Relaxed structures from a DFT study of the reaction SiHCl(g) + H* → SiH2Cl* (insertion in a surface bond) at a surface Si atom at a step's edge on H-covered Si(001)-2×1 with unrebonded SB steps

They can include metastable forms and reference structures, such as a clean host or a free molecule. Learned potentials proposed many of the starting structures, and made any amorphous part.

A slab (ClH101Si205), relaxed in r2SCAN+rVV10 with the first 128 atoms held:
307
Lattice="15.3748 0 0 0 30.7495 0 0 0 25" pbc="T T F"
H 1.922 0.789 6
H 5.766 0.789 6
H 9.609 0.789 6
H 13.453 0.789 6
H 1.922 3.055 6
H 5.766 3.055 6
H 9.609 3.055 6
H 13.453 3.055 6
H 1.922 4.633 6
H 5.766 4.633 6
H 9.609 4.633 6
H 13.453 4.633 6
H 1.922 6.899 6
H 5.766 6.899 6
H 9.609 6.899 6
H 13.453 6.899 6
H 1.922 8.476 6
H 5.766 8.476 6
H 9.609 8.476 6
H 13.453 8.476 6
H 1.922 10.742 6
H 5.766 10.742 6
H 9.609 10.742 6
H 13.453 10.742 6
H 1.922 12.32 6
H 5.766 12.32 6
H 9.609 12.32 6
H 13.453 12.32 6
H 1.922 14.586 6
H 5.766 14.586 6
H 9.609 14.586 6
H 13.453 14.586 6
H 1.922 16.164 6
H 5.766 16.164 6
H 9.609 16.164 6
H 13.453 16.164 6
H 1.922 18.43 6
H 5.766 18.43 6
H 9.609 18.43 6
H 13.453 18.43 6
H 1.922 20.007 6
H 5.766 20.007 6
H 9.609 20.007 6
H 13.453 20.007 6
H 1.922 22.273 6
H 5.766 22.273 6
H 9.609 22.273 6
H 13.453 22.273 6
H 1.922 23.851 6
H 5.766 23.851 6
H 9.609 23.851 6
H 13.453 23.851 6
H 1.922 26.117 6
H 5.766 26.117 6
H 9.609 26.117 6
H 13.453 26.117 6
H 1.922 27.695 6
H 5.766 27.695 6
H 9.609 27.695 6
H 13.453 27.695 6
H 1.922 29.961 6
H 5.766 29.961 6
H 9.609 29.961 6
H 13.453 29.961 6
Si 1.922 1.922 6.968
Si 5.766 1.922 6.968
Si 9.609 1.922 6.968
Si 13.453 1.922 6.968
Si 1.922 5.766 6.968
Si 5.766 5.766 6.968
Si 9.609 5.766 6.968
Si 13.453 5.766 6.968
Si 1.922 9.609 6.968
Si 5.766 9.609 6.968
Si 9.609 9.609 6.968
Si 13.453 9.609 6.968
Si 1.922 13.453 6.968
Si 5.766 13.453 6.968
Si 9.609 13.453 6.968
Si 13.453 13.453 6.968
Si 1.922 17.297 6.968
Si 5.766 17.297 6.968
Si 9.609 17.297 6.968
Si 13.453 17.297 6.968
Si 1.922 21.14 6.968
Si 5.766 21.14 6.968
Si 9.609 21.14 6.968
Si 13.453 21.14 6.968
Si 1.922 24.984 6.968
Si 5.766 24.984 6.968
Si 9.609 24.984 6.968
Si 13.453 24.984 6.968
Si 1.922 28.828 6.968
Si 5.766 28.828 6.968
Si 9.609 28.828 6.968
Si 13.453 28.828 6.968
Si 0 1.922 8.327
Si 3.844 1.922 8.327
Si 7.687 1.922 8.327
Si 11.531 1.922 8.327
Si 0 5.766 8.327
Si 3.844 5.766 8.327
Si 7.687 5.766 8.327
Si 11.531 5.766 8.327
Si 0 9.609 8.327
Si 3.844 9.609 8.327
Si 7.687 9.609 8.327
Si 11.531 9.609 8.327
Si 0 13.453 8.327
Si 3.844 13.453 8.327
Si 7.687 13.453 8.327
Si 11.531 13.453 8.327
Si 0 17.297 8.327
Si 3.844 17.297 8.327
Si 7.687 17.297 8.327
Si 11.531 17.297 8.327
Si 0 21.14 8.327
Si 3.844 21.14 8.327
Si 7.687 21.14 8.327
Si 11.531 21.14 8.327
Si 0 24.984 8.327
Si 3.844 24.984 8.327
Si 7.687 24.984 8.327
Si 11.531 24.984 8.327
Si 0 28.828 8.327
Si 3.844 28.828 8.327
Si 7.687 28.828 8.327
Si 11.531 28.828 8.327
Si 0 0.002 9.624
Si 3.844 0.002 9.624
Si 7.688 0.001 9.624
Si 11.531 0.001 9.624
Si 0.003 7.686 9.625
Si 3.848 7.687 9.627
Si 7.688 7.686 9.625
Si 11.536 7.685 9.622
Si 0.002 3.843 9.745
Si 3.842 3.842 9.743
Si 7.689 3.843 9.744
Si 11.534 3.842 9.742
Si 3.861 11.512 9.718
Si 7.67 11.513 9.716
Si 11.545 11.514 9.719
Si 15.356 11.513 9.716
Si 3.854 15.374 9.681
Si 7.667 15.371 9.687
Si 11.547 15.369 9.69
Si 15.349 15.372 9.687
Si 3.878 19.219 9.682
Si 7.654 19.219 9.682
Si 11.568 19.22 9.68
Si 15.342 19.219 9.682
Si 3.864 23.066 9.686
Si 7.667 23.066 9.686
Si 11.552 23.066 9.686
Si 15.355 23.066 9.686
Si 3.861 26.924 9.714
Si 7.67 26.924 9.714
Si 11.549 26.924 9.714
Si 15.358 26.924 9.714
Si 1.922 0.021 10.932
Si 5.766 0.006 10.932
Si 9.61 0.018 10.932
Si 13.453 0.006 10.932
Si 1.925 7.667 10.933
Si 5.769 7.685 10.939
Si 9.615 7.658 10.925
Si 13.456 7.681 10.933
Si 9.613 19.22 10.95
Si 1.916 15.329 10.995
Si 9.603 15.322 11.005
Si 1.923 19.219 10.954
Si 1.922 23.11 10.994
Si 9.61 23.11 10.993
Si 5.764 3.84 11.146
Si 9.614 3.836 11.147
Si 1.921 11.442 11.055
Si 9.604 11.436 11.06
Si 5.77 11.51 11.146
Si 13.451 11.518 11.144
Si 5.756 15.401 11.086
Si 13.448 15.385 11.103
Si 5.765 19.223 11.124
Si 13.455 19.221 11.124
Si 5.766 23.053 11.099
Si 13.454 23.053 11.099
Si 5.766 26.92 11.14
Si 13.454 26.92 11.14
Si 1.922 26.994 11.052
Si 9.61 26.994 11.051
Si 1.923 3.844 11.153
Si 13.455 3.843 11.151
Si 1.91 13.384 12.333
Si 1.922 17.288 12.269
Si 9.618 17.29 12.264
Si 1.922 21.151 12.268
Si 9.61 21.152 12.267
Si 1.922 25.055 12.334
Si 9.61 25.055 12.333
Si 1.922 1.831 12.416
Si 5.766 1.825 12.41
Si 9.61 1.828 12.415
Si 13.454 1.825 12.411
Si 9.619 5.844 12.405
Si 1.925 5.856 12.416
Si 5.764 5.855 12.405
Si 13.456 5.861 12.411
Si 1.928 9.486 12.403
Si 5.777 9.499 12.432
Si 9.616 9.472 12.395
Si 13.456 9.5 12.41
Si 9.597 13.37 12.356
Si 1.922 28.95 12.399
Si 5.766 28.935 12.408
Si 9.61 28.948 12.4
Si 13.454 28.935 12.407
Si 5.73 13.496 12.471
Si 13.44 13.482 12.502
Si 5.764 17.3 12.521
Si 13.455 17.298 12.52
Si 5.766 21.146 12.522
Si 13.454 21.144 12.521
Si 5.766 24.958 12.496
Si 13.454 24.957 12.495
Si 0 1.21 13.629
Si 3.845 1.21 13.629
Si 7.687 1.211 13.628
Si 11.533 1.209 13.629
Si 7.694 6.445 13.613
Si 0.002 6.476 13.629
Si 3.848 6.475 13.63
Si 11.535 6.472 13.627
Si 7.708 8.847 13.622
Si 0.004 8.888 13.625
Si 3.846 8.887 13.635
Si 11.534 8.883 13.626
Si 0.001 29.548 13.624
Si 3.844 29.548 13.624
Si 7.688 29.548 13.624
Si 11.531 29.547 13.624
Si 7.708 13.605 13.748
Si 7.805 17.32 13.747
Si 0.061 13.483 13.771
Si 3.756 13.483 13.772
Si 11.451 13.479 13.788
Si 0.111 17.3 13.761
Si 3.732 17.297 13.764
Si 11.426 17.303 13.761
Si 0.111 21.141 13.761
Si 3.733 21.141 13.761
Si 11.421 21.144 13.76
Si 7.799 21.151 13.759
Si 0.072 24.958 13.768
Si 3.773 24.958 13.768
Si 7.759 24.964 13.767
Si 11.461 24.96 13.767
H 7.708 12.121 14.44
H 0.082 12.266 14.642
H 3.747 12.256 14.629
H 0.088 26.176 14.639
H 3.756 26.175 14.64
H 7.776 26.185 14.633
H 11.444 26.178 14.637
H 11.446 12.265 14.662
H 3.848 1.739 15.025
H 7.685 1.739 15.024
H 11.534 1.738 15.025
H 15.372 1.738 15.025
H -0.001 5.947 15.025
H 3.85 5.941 15.025
H 7.693 5.918 15.01
H 11.534 5.94 15.022
H 7.755 9.333 15.029
H 0.011 9.417 15.021
H 3.829 9.413 15.031
H 11.518 9.415 15.02
Si 0.712 15.39 14.998
Si 3.123 15.39 15.003
Si 8.425 15.444 15.022
Si 10.827 15.4 15.008
Si 0.718 19.221 14.979
Si 3.126 19.22 14.98
Si 8.407 19.233 14.975
Si 10.814 19.224 14.978
Si 0.717 23.051 14.996
Si 3.128 23.051 14.996
Si 8.405 23.059 14.996
Si 10.816 23.054 14.996
H 0.008 29.018 15.019
H 3.836 29.018 15.019
H 7.695 29.019 15.019
H 11.524 29.017 15.019
H 6.309 13.359 15.714
Si 6.902 11.958 15.919
H 0.174 15.412 16.39
H 3.661 15.404 16.394
H 11.36 15.418 16.4
H 7.853 15.472 16.394
H 0.181 19.22 16.372
H 3.662 19.22 16.373
H 7.865 19.219 16.367
H 11.349 19.223 16.371
H 0.18 23.032 16.389
H 3.664 23.032 16.389
H 7.868 23.036 16.388
H 11.353 23.034 16.388
Cl 8.581 12.514 17.096

A slab (ClH101Si205), relaxed in r2SCAN+rVV10 with the first 128 atoms held:
307
Lattice="15.3748 0 0 0 30.7495 0 0 0 25" pbc="T T F"
H 1.922 0.789 6
H 5.766 0.789 6
H 9.609 0.789 6
H 13.453 0.789 6
H 1.922 3.055 6
H 5.766 3.055 6
H 9.609 3.055 6
H 13.453 3.055 6
H 1.922 4.633 6
H 5.766 4.633 6
H 9.609 4.633 6
H 13.453 4.633 6
H 1.922 6.899 6
H 5.766 6.899 6
H 9.609 6.899 6
H 13.453 6.899 6
H 1.922 8.476 6
H 5.766 8.476 6
H 9.609 8.476 6
H 13.453 8.476 6
H 1.922 10.742 6
H 5.766 10.742 6
H 9.609 10.742 6
H 13.453 10.742 6
H 1.922 12.32 6
H 5.766 12.32 6
H 9.609 12.32 6
H 13.453 12.32 6
H 1.922 14.586 6
H 5.766 14.586 6
H 9.609 14.586 6
H 13.453 14.586 6
H 1.922 16.164 6
H 5.766 16.164 6
H 9.609 16.164 6
H 13.453 16.164 6
H 1.922 18.43 6
H 5.766 18.43 6
H 9.609 18.43 6
H 13.453 18.43 6
H 1.922 20.007 6
H 5.766 20.007 6
H 9.609 20.007 6
H 13.453 20.007 6
H 1.922 22.273 6
H 5.766 22.273 6
H 9.609 22.273 6
H 13.453 22.273 6
H 1.922 23.851 6
H 5.766 23.851 6
H 9.609 23.851 6
H 13.453 23.851 6
H 1.922 26.117 6
H 5.766 26.117 6
H 9.609 26.117 6
H 13.453 26.117 6
H 1.922 27.695 6
H 5.766 27.695 6
H 9.609 27.695 6
H 13.453 27.695 6
H 1.922 29.961 6
H 5.766 29.961 6
H 9.609 29.961 6
H 13.453 29.961 6
Si 1.922 1.922 6.968
Si 5.766 1.922 6.968
Si 9.609 1.922 6.968
Si 13.453 1.922 6.968
Si 1.922 5.766 6.968
Si 5.766 5.766 6.968
Si 9.609 5.766 6.968
Si 13.453 5.766 6.968
Si 1.922 9.609 6.968
Si 5.766 9.609 6.968
Si 9.609 9.609 6.968
Si 13.453 9.609 6.968
Si 1.922 13.453 6.968
Si 5.766 13.453 6.968
Si 9.609 13.453 6.968
Si 13.453 13.453 6.968
Si 1.922 17.297 6.968
Si 5.766 17.297 6.968
Si 9.609 17.297 6.968
Si 13.453 17.297 6.968
Si 1.922 21.14 6.968
Si 5.766 21.14 6.968
Si 9.609 21.14 6.968
Si 13.453 21.14 6.968
Si 1.922 24.984 6.968
Si 5.766 24.984 6.968
Si 9.609 24.984 6.968
Si 13.453 24.984 6.968
Si 1.922 28.828 6.968
Si 5.766 28.828 6.968
Si 9.609 28.828 6.968
Si 13.453 28.828 6.968
Si 0 1.922 8.327
Si 3.844 1.922 8.327
Si 7.687 1.922 8.327
Si 11.531 1.922 8.327
Si 0 5.766 8.327
Si 3.844 5.766 8.327
Si 7.687 5.766 8.327
Si 11.531 5.766 8.327
Si 0 9.609 8.327
Si 3.844 9.609 8.327
Si 7.687 9.609 8.327
Si 11.531 9.609 8.327
Si 0 13.453 8.327
Si 3.844 13.453 8.327
Si 7.687 13.453 8.327
Si 11.531 13.453 8.327
Si 0 17.297 8.327
Si 3.844 17.297 8.327
Si 7.687 17.297 8.327
Si 11.531 17.297 8.327
Si 0 21.14 8.327
Si 3.844 21.14 8.327
Si 7.687 21.14 8.327
Si 11.531 21.14 8.327
Si 0 24.984 8.327
Si 3.844 24.984 8.327
Si 7.687 24.984 8.327
Si 11.531 24.984 8.327
Si 0 28.828 8.327
Si 3.844 28.828 8.327
Si 7.687 28.828 8.327
Si 11.531 28.828 8.327
Si 0 0.002 9.624
Si 3.843 0.002 9.624
Si 7.687 0.001 9.624
Si 11.531 0.002 9.624
Si -0.001 7.686 9.625
Si 3.84 7.685 9.623
Si 7.687 7.685 9.624
Si 11.531 7.686 9.623
Si 0 3.843 9.745
Si 3.84 3.842 9.743
Si 7.688 3.843 9.744
Si 11.532 3.842 9.743
Si 3.859 11.513 9.717
Si 7.67 11.514 9.716
Si 11.546 11.514 9.718
Si 15.357 11.514 9.716
Si 3.864 15.37 9.688
Si 7.667 15.37 9.689
Si 11.554 15.372 9.686
Si 15.355 15.372 9.687
Si 3.877 19.219 9.681
Si 7.653 19.219 9.682
Si 11.569 19.22 9.68
Si 15.342 19.219 9.682
Si 3.864 23.066 9.686
Si 7.667 23.066 9.686
Si 11.552 23.066 9.686
Si 15.356 23.066 9.686
Si 3.861 26.924 9.714
Si 7.67 26.924 9.714
Si 11.549 26.924 9.714
Si 15.358 26.924 9.714
Si 1.922 0.021 10.932
Si 5.765 0.005 10.932
Si 9.609 0.019 10.932
Si 13.453 0.007 10.932
Si 1.921 7.667 10.933
Si 5.762 7.675 10.928
Si 9.61 7.663 10.93
Si 13.452 7.681 10.933
Si 9.613 19.225 10.947
Si 1.921 15.329 10.995
Si 9.611 15.335 10.994
Si 1.923 19.218 10.955
Si 1.922 23.109 10.995
Si 9.61 23.113 10.992
Si 5.762 3.837 11.146
Si 9.612 3.838 11.148
Si 1.921 11.445 11.056
Si 9.605 11.435 11.058
Si 5.767 11.508 11.144
Si 13.451 11.519 11.145
Si 5.767 15.386 11.108
Si 13.453 15.387 11.103
Si 5.763 19.221 11.122
Si 13.455 19.221 11.124
Si 5.765 23.052 11.099
Si 13.454 23.053 11.099
Si 5.765 26.919 11.14
Si 13.454 26.92 11.14
Si 1.922 26.994 11.052
Si 9.61 26.995 11.051
Si 1.921 3.843 11.153
Si 13.453 3.844 11.151
Si 1.924 13.387 12.335
Si 9.627 13.383 12.333
Si 1.924 17.286 12.27
Si 9.614 17.299 12.263
Si 1.923 21.15 12.268
Si 9.611 21.155 12.266
Si 1.923 25.054 12.334
Si 9.61 25.057 12.332
Si 1.922 1.831 12.416
Si 5.765 1.823 12.411
Si 9.609 1.829 12.416
Si 13.453 1.825 12.412
Si 9.614 5.847 12.408
Si 1.92 5.856 12.416
Si 5.758 5.852 12.403
Si 13.452 5.862 12.411
Si 1.922 9.487 12.402
Si 5.764 9.49 12.407
Si 9.605 9.477 12.404
Si 13.45 9.501 12.41
Si 1.922 28.949 12.399
Si 5.765 28.934 12.408
Si 9.609 28.949 12.4
Si 13.453 28.935 12.408
Si 5.745 13.47 12.505
Si 13.452 13.483 12.501
Si 5.763 17.301 12.522
Si 13.455 17.298 12.521
Si 5.765 21.144 12.521
Si 13.454 21.145 12.521
Si 5.766 24.957 12.495
Si 13.454 24.957 12.495
Si -0.001 1.21 13.629
Si 3.844 1.21 13.629
Si 7.686 1.21 13.628
Si 11.532 1.21 13.629
Si 7.685 6.448 13.612
Si 3.844 6.474 13.628
Si 11.53 6.473 13.628
Si 15.373 6.477 13.629
Si -0.001 8.888 13.625
Si 3.842 8.885 13.627
Si 7.682 8.85 13.615
Si 11.528 8.885 13.627
Si 0 29.548 13.624
Si 3.843 29.548 13.624
Si 7.688 29.548 13.624
Si 11.531 29.548 13.624
Si 7.764 13.585 13.733
Si 7.8 17.335 13.746
Si 0.072 13.482 13.77
Si 3.761 13.471 13.791
Si 11.462 13.487 13.785
Si 0.112 17.298 13.762
Si 3.732 17.292 13.767
Si 11.423 17.307 13.76
Si 0.112 21.14 13.761
Si 3.733 21.138 13.762
Si 11.421 21.146 13.759
Si 7.8 21.157 13.758
Si 0.072 24.957 13.769
Si 3.773 24.956 13.769
Si 7.759 24.968 13.767
Si 11.461 24.962 13.767
H 7.741 12.173 14.544
H 3.725 12.24 14.636
H 0.089 12.264 14.639
H 0.089 26.175 14.64
H 3.756 26.173 14.641
H 7.775 26.191 14.63
H 11.445 26.18 14.636
H 11.444 12.267 14.652
H 3.847 1.738 15.025
H 7.684 1.739 15.024
H 11.533 1.739 15.025
H 15.371 1.739 15.025
H 3.848 5.942 15.023
H 7.682 5.924 15.01
H 11.531 5.942 15.024
H 15.37 5.948 15.025
H 0.006 9.418 15.021
H 3.84 9.417 15.022
H 7.686 9.356 15.017
H 11.52 9.415 15.023
Si 0.715 15.389 15
Si 3.127 15.385 15.012
Si 8.406 15.447 15.005
Si 10.812 15.403 15
Si 0.718 19.219 14.979
Si 3.126 19.217 14.981
Si 8.408 19.242 14.976
Si 10.814 19.228 14.978
Si 0.717 23.05 14.996
Si 3.128 23.048 14.996
Si 8.405 23.064 14.996
Si 10.816 23.056 14.995
H 0.008 29.018 15.019
H 3.835 29.018 15.019
H 7.695 29.019 15.019
H 11.523 29.018 15.019
Si 7.9 11.981 16.235
H 8.904 13.136 16.286
H 0.172 15.408 16.389
H 3.657 15.41 16.405
H 11.345 15.422 16.393
H 7.825 15.488 16.373
H 0.181 19.219 16.372
H 3.662 19.219 16.374
H 7.867 19.227 16.367
H 11.352 19.226 16.371
H 0.181 23.031 16.389
H 3.664 23.03 16.389
H 7.867 23.038 16.388
H 11.353 23.035 16.388
Cl 6.156 13.064 16.785

A slab (ClH101Si205), relaxed in r2SCAN+rVV10 with the first 128 atoms held:
307
Lattice="15.3748 0 0 0 30.7495 0 0 0 25" pbc="T T F"
H 1.922 0.789 6
H 5.766 0.789 6
H 9.609 0.789 6
H 13.453 0.789 6
H 1.922 3.055 6
H 5.766 3.055 6
H 9.609 3.055 6
H 13.453 3.055 6
H 1.922 4.633 6
H 5.766 4.633 6
H 9.609 4.633 6
H 13.453 4.633 6
H 1.922 6.899 6
H 5.766 6.899 6
H 9.609 6.899 6
H 13.453 6.899 6
H 1.922 8.476 6
H 5.766 8.476 6
H 9.609 8.476 6
H 13.453 8.476 6
H 1.922 10.742 6
H 5.766 10.742 6
H 9.609 10.742 6
H 13.453 10.742 6
H 1.922 12.32 6
H 5.766 12.32 6
H 9.609 12.32 6
H 13.453 12.32 6
H 1.922 14.586 6
H 5.766 14.586 6
H 9.609 14.586 6
H 13.453 14.586 6
H 1.922 16.164 6
H 5.766 16.164 6
H 9.609 16.164 6
H 13.453 16.164 6
H 1.922 18.43 6
H 5.766 18.43 6
H 9.609 18.43 6
H 13.453 18.43 6
H 1.922 20.007 6
H 5.766 20.007 6
H 9.609 20.007 6
H 13.453 20.007 6
H 1.922 22.273 6
H 5.766 22.273 6
H 9.609 22.273 6
H 13.453 22.273 6
H 1.922 23.851 6
H 5.766 23.851 6
H 9.609 23.851 6
H 13.453 23.851 6
H 1.922 26.117 6
H 5.766 26.117 6
H 9.609 26.117 6
H 13.453 26.117 6
H 1.922 27.695 6
H 5.766 27.695 6
H 9.609 27.695 6
H 13.453 27.695 6
H 1.922 29.961 6
H 5.766 29.961 6
H 9.609 29.961 6
H 13.453 29.961 6
Si 1.922 1.922 6.968
Si 5.766 1.922 6.968
Si 9.609 1.922 6.968
Si 13.453 1.922 6.968
Si 1.922 5.766 6.968
Si 5.766 5.766 6.968
Si 9.609 5.766 6.968
Si 13.453 5.766 6.968
Si 1.922 9.609 6.968
Si 5.766 9.609 6.968
Si 9.609 9.609 6.968
Si 13.453 9.609 6.968
Si 1.922 13.453 6.968
Si 5.766 13.453 6.968
Si 9.609 13.453 6.968
Si 13.453 13.453 6.968
Si 1.922 17.297 6.968
Si 5.766 17.297 6.968
Si 9.609 17.297 6.968
Si 13.453 17.297 6.968
Si 1.922 21.14 6.968
Si 5.766 21.14 6.968
Si 9.609 21.14 6.968
Si 13.453 21.14 6.968
Si 1.922 24.984 6.968
Si 5.766 24.984 6.968
Si 9.609 24.984 6.968
Si 13.453 24.984 6.968
Si 1.922 28.828 6.968
Si 5.766 28.828 6.968
Si 9.609 28.828 6.968
Si 13.453 28.828 6.968
Si 0 1.922 8.327
Si 3.844 1.922 8.327
Si 7.687 1.922 8.327
Si 11.531 1.922 8.327
Si 0 5.766 8.327
Si 3.844 5.766 8.327
Si 7.687 5.766 8.327
Si 11.531 5.766 8.327
Si 0 9.609 8.327
Si 3.844 9.609 8.327
Si 7.687 9.609 8.327
Si 11.531 9.609 8.327
Si 0 13.453 8.327
Si 3.844 13.453 8.327
Si 7.687 13.453 8.327
Si 11.531 13.453 8.327
Si 0 17.297 8.327
Si 3.844 17.297 8.327
Si 7.687 17.297 8.327
Si 11.531 17.297 8.327
Si 0 21.14 8.327
Si 3.844 21.14 8.327
Si 7.687 21.14 8.327
Si 11.531 21.14 8.327
Si 0 24.984 8.327
Si 3.844 24.984 8.327
Si 7.687 24.984 8.327
Si 11.531 24.984 8.327
Si 0 28.828 8.327
Si 3.844 28.828 8.327
Si 7.687 28.828 8.327
Si 11.531 28.828 8.327
Si 0 0.002 9.624
Si 3.843 0.002 9.624
Si 7.687 0.001 9.624
Si 11.531 0.001 9.624
Si 3.837 7.684 9.621
Si 7.688 7.685 9.623
Si 11.532 7.685 9.622
Si 15.372 7.686 9.625
Si 0 3.843 9.745
Si 3.839 3.842 9.743
Si 7.688 3.842 9.744
Si 11.532 3.842 9.743
Si 3.86 11.515 9.717
Si 7.674 11.515 9.718
Si 11.544 11.514 9.722
Si 15.355 11.514 9.717
Si 3.864 15.371 9.687
Si 7.674 15.368 9.692
Si 11.548 15.369 9.691
Si 15.357 15.373 9.684
Si 3.877 19.22 9.681
Si 7.654 19.219 9.681
Si 11.569 19.22 9.679
Si 15.343 19.22 9.681
Si 3.864 23.066 9.686
Si 7.667 23.066 9.686
Si 11.552 23.066 9.686
Si 15.355 23.066 9.686
Si 3.861 26.924 9.714
Si 7.67 26.924 9.714
Si 11.549 26.924 9.714
Si 15.358 26.924 9.714
Si 1.922 0.021 10.932
Si 5.765 0.004 10.932
Si 9.609 0.018 10.932
Si 13.453 0.007 10.932
Si 1.919 7.667 10.933
Si 5.759 7.672 10.922
Si 9.612 7.661 10.928
Si 13.451 7.683 10.934
Si 9.613 19.221 10.946
Si 1.923 15.329 10.996
Si 9.609 15.313 11.015
Si 1.923 19.22 10.953
Si 1.922 23.11 10.994
Si 9.61 23.111 10.992
Si 5.761 3.836 11.144
Si 9.611 3.836 11.148
Si 1.92 11.443 11.055
Si 9.606 11.433 11.07
Si 5.768 11.514 11.143
Si 13.45 11.523 11.148
Si 5.769 15.391 11.1
Si 13.456 15.394 11.095
Si 5.765 19.223 11.121
Si 13.456 19.224 11.122
Si 5.765 23.053 11.099
Si 13.454 23.055 11.099
Si 5.765 26.92 11.139
Si 13.454 26.921 11.139
Si 1.922 26.994 11.052
Si 9.609 26.995 11.051
Si 1.92 3.843 11.153
Si 13.453 3.843 11.15
Si 1.922 13.383 12.336
Si 1.924 17.289 12.268
Si 9.618 17.292 12.26
Si 1.923 21.152 12.267
Si 9.611 21.153 12.264
Si 1.922 25.055 12.334
Si 9.61 25.056 12.332
Si 1.921 1.831 12.416
Si 5.765 1.823 12.411
Si 9.609 1.828 12.415
Si 13.453 1.826 12.411
Si 9.613 5.845 12.406
Si 1.919 5.856 12.416
Si 5.755 5.851 12.399
Si 13.452 5.861 12.41
Si 1.918 9.486 12.402
Si 5.755 9.49 12.395
Si 9.605 9.471 12.407
Si 13.446 9.503 12.412
Si 9.627 13.358 12.382
Si 1.921 28.95 12.399
Si 5.765 28.934 12.408
Si 9.609 28.948 12.4
Si 13.453 28.935 12.407
Si 5.754 13.482 12.501
Si 13.453 13.497 12.493
Si 5.764 17.302 12.519
Si 13.456 17.303 12.517
Si 5.766 21.146 12.521
Si 13.454 21.147 12.52
Si 5.766 24.958 12.495
Si 13.454 24.959 12.495
Si -0.001 1.21 13.629
Si 3.844 1.209 13.629
Si 7.686 1.21 13.628
Si 11.532 1.21 13.629
Si 7.681 6.444 13.609
Si 3.842 6.473 13.627
Si 11.53 6.47 13.628
Si 15.371 6.477 13.629
Si 7.673 8.843 13.591
Si 3.84 8.884 13.624
Si 11.526 8.881 13.632
Si 15.371 8.888 13.626
Si 0 29.549 13.624
Si 3.843 29.547 13.624
Si 7.688 29.548 13.624
Si 11.531 29.548 13.624
Si 7.803 17.331 13.741
Si 0.07 13.486 13.768
Si 3.766 13.483 13.78
Si 11.487 13.496 13.806
Si 7.752 13.584 13.77
Si 0.112 17.302 13.76
Si 3.734 17.301 13.762
Si 11.426 17.312 13.754
Si 0.112 21.142 13.76
Si 3.734 21.142 13.76
Si 11.421 21.15 13.758
Si 7.8 21.155 13.757
Si 0.072 24.959 13.768
Si 3.773 24.959 13.768
Si 7.759 24.966 13.766
Si 11.461 24.964 13.766
H 0.08 12.269 14.638
H 3.756 12.264 14.648
H 0.089 26.177 14.639
H 3.756 26.176 14.638
H 7.776 26.188 14.631
H 11.443 26.184 14.633
H 11.538 12.283 14.675
H 9.395 11.214 14.932
H 7.475 12.44 14.885
H 3.847 1.738 15.025
H 7.684 1.739 15.024
H 11.533 1.738 15.025
H 15.371 1.739 15.025
H 3.848 5.942 15.022
H 7.677 5.929 15.01
H 11.531 5.935 15.022
H 15.369 5.947 15.025
H 7.633 9.348 15.003
H 0.006 9.417 15.021
H 3.843 9.416 15.018
H 11.519 9.409 15.028
Si 0.715 15.393 14.997
Si 3.126 15.395 15.002
Si 10.83 15.418 15.013
Si 8.421 15.462 15.018
Si 0.719 19.222 14.979
Si 3.126 19.222 14.979
Si 8.41 19.239 14.974
Si 10.817 19.23 14.974
Si 0.717 23.052 14.996
Si 3.128 23.052 14.996
Si 8.405 23.062 14.995
Si 10.816 23.058 14.995
H 0.008 29.018 15.019
H 3.835 29.018 15.019
H 7.695 29.019 15.019
H 11.523 29.018 15.019
Si 8.36 11.477 16.018
H 0.177 15.411 16.389
H 3.663 15.413 16.394
H 7.832 15.498 16.384
H 11.372 15.471 16.399
H 0.182 19.22 16.371
H 3.664 19.221 16.372
H 7.868 19.223 16.365
H 11.353 19.226 16.367
H 0.181 23.032 16.389
H 3.665 23.032 16.388
H 7.867 23.037 16.387
H 11.353 23.036 16.387
Cl 9.489 12.952 17.063
